Relaxed structures from a DFT study of the aqueous cleavage of the Si-O bond of SiF3-OB(OH)3⁻ (a cluster model of borosilicate glass) by HF; 3 further explicit waters

They can include metastable forms and fragments. Learned potentials proposed many of the starting structures.

The reactants' complex (1 B, 4 F, 10 H, 7 O and 1 Si atoms, charge -1, singlet), relaxed in B3LYP-D4 in a continuum of water:
23
pbc="F F F"
O 0.454 -0.883 2.209
B 0.588 -0.566 0.795
O 0.693 0.912 0.715
O 1.713 -1.233 0.144
O -0.622 -1.041 0.042
Si -1.827 -0.627 -0.853
F -1.621 0.697 -1.714
F -3.183 -0.394 -0.047
F -2.178 -1.763 -1.917
F -1.234 2.183 1.265
O 1.496 1.765 -1.753
O 1.8 -0.838 -2.529
O -1.877 0.263 3.204
H 0.431 -1.841 2.341
H -0.36 1.618 1.025
H 2.549 -1.014 0.58
H -1.868 1.04 2.612
H 1.563 0.877 -2.185
H 1.003 1.223 -0.174
H 1.04 -1.284 -2.932
H 1.762 -1.072 -1.564
H 0.743 2.199 -2.182
H -1.066 -0.22 2.917

The products' complex (1 B, 4 F, 10 H, 7 O and 1 Si atoms, charge -1, singlet), relaxed in B3LYP-D4 in a continuum of water:
23
pbc="F F F"
O 2.322 0.092 -1.204
B 2.006 -0.036 0.204
O 0.874 1.097 0.48
O 3.113 0.301 1.051
O 1.437 -1.319 0.517
Si -2.586 -0.287 -0.25
F -2.493 0.726 1.126
F -2.41 -1.585 0.732
F -2.739 -1.319 -1.582
F -4.109 0.255 -0.5
O -1.271 0.484 -0.898
O -0.363 1.021 2.821
O 0.255 -0.424 -2.902
H 2.726 0.947 -1.411
H 0.546 1.082 1.428
H 2.934 0.095 1.979
H -0.195 0.206 3.32
H 0.045 0.921 -0.065
H -0.871 0.09 -1.719
H -1.211 0.864 2.354
H 0.222 -1.379 -3.063
H 0.713 -1.55 -0.081
H 1.057 -0.283 -2.334

An intermediate (1 B, 4 F, 10 H, 7 O and 1 Si atoms, charge -1, singlet), relaxed in B3LYP-D4 in a continuum of water:
23
pbc="F F F"
O 1.04 0.567 -0.835
B 0.353 -0.906 -0.842
O 1.438 -1.842 -0.767
O -0.364 -0.983 -2.097
O -0.602 -0.928 0.231
Si -0.62 -1.014 1.852
F -0.364 0.332 2.757
F -2.285 -0.734 1.941
F -0.843 -2.452 2.609
F 1.095 -1.317 1.977
O 2.792 0.654 1.163
O -0.843 2.393 -0.604
O -2.354 0.858 -2.263
H 0.354 1.297 -0.711
H 1.722 -1.942 0.154
H 0.235 -1.013 -2.856
H 2.3 -0.016 1.681
H 1.726 0.678 -0.112
H 2.758 1.464 1.696
H -1.203 2.388 0.296
H -1.514 1.914 -1.157
H -3.147 0.466 -1.866
H -1.672 0.137 -2.246

An intermediate (1 B, 4 F, 10 H, 7 O and 1 Si atoms, charge -1, singlet), relaxed in B3LYP-D4 in a continuum of water:
23
pbc="F F F"
O 1.923 0.899 -1.811
B 1.052 1.286 -0.736
O 0.989 2.709 -0.556
O 1.417 0.539 0.497
O -0.389 0.752 -1.064
Si -1.94 0.676 -0.044
F -1.444 2.116 0.677
F -2.782 1.487 -1.243
F -3.283 0.54 0.945
F -2.228 -0.821 -0.757
O -0.936 -0.183 1.279
O 1.835 -2.163 0.146
O -0.608 -2.786 1.179
H 1.811 1.478 -2.578
H 0.238 2.932 0.016
H 2.08 1.013 1.021
H 1.92 -2.327 -0.805
H 0.032 0.081 1.183
H -0.933 -1.192 1.26
H 1.758 -1.181 0.229
H -0.483 -3.184 2.054
H -0.336 0.016 -1.693
H 0.305 -2.689 0.802

An intermediate (1 B, 4 F, 10 H, 7 O and 1 Si atoms, charge -1, singlet), relaxed in B3LYP-D4 in a continuum of water:
23
pbc="F F F"
O -2.352 0.206 1.174
B -1.024 0.709 1.11
O -0.817 1.524 -0.199
O -0.72 1.523 2.237
O 0 -0.421 0.943
Si 1.897 -0.329 0.759
F 3.57 -0.304 0.617
F 1.922 -1.722 1.72
F 1.946 0.645 2.168
F 1.727 -1.308 -0.631
O 1.664 1.093 -0.243
O -0.446 -1.978 -2.101
O -1.947 0.27 -2.164
H -2.608 -0.278 0.376
H -1.259 1.081 -1.003
H 0.229 1.471 2.441
H -0.914 -2.694 -1.644
H 2.136 1.865 0.101
H 0.198 1.492 -0.366
H 0.316 -1.759 -1.519
H -1.846 0.685 -3.034
H -0.257 -1.2 1.461
H -1.418 -0.571 -2.203

An intermediate (1 B, 4 F, 10 H, 7 O and 1 Si atoms, charge -1, singlet), relaxed in B3LYP-D4 in a continuum of water:
23
pbc="F F F"
O -1.993 -1.873 -1.013
B -0.963 -0.885 -0.92
O -1.404 0.502 -1.077
O 0.144 -1.283 -1.724
O -0.418 -0.851 0.64
Si -1.176 -0.397 2.088
F -1.502 -1.513 3.233
F -1.593 1.152 2.386
F -2.682 -0.673 1.398
F 0.332 -0.13 2.782
O 0.418 2.373 -0.412
O 2.264 0.682 -1.433
O 2.165 -1.02 0.663
H -2.706 -1.656 -0.395
H -1.803 0.633 -1.949
H 0.833 -0.597 -1.781
H 1.698 1.433 -1.115
H -0.309 1.741 -0.663
H 0.218 3.194 -0.885
H 3.009 1.075 -1.91
H 2.386 -0.387 -0.066
H 0.602 -0.921 0.675
H 2.482 -0.6 1.477
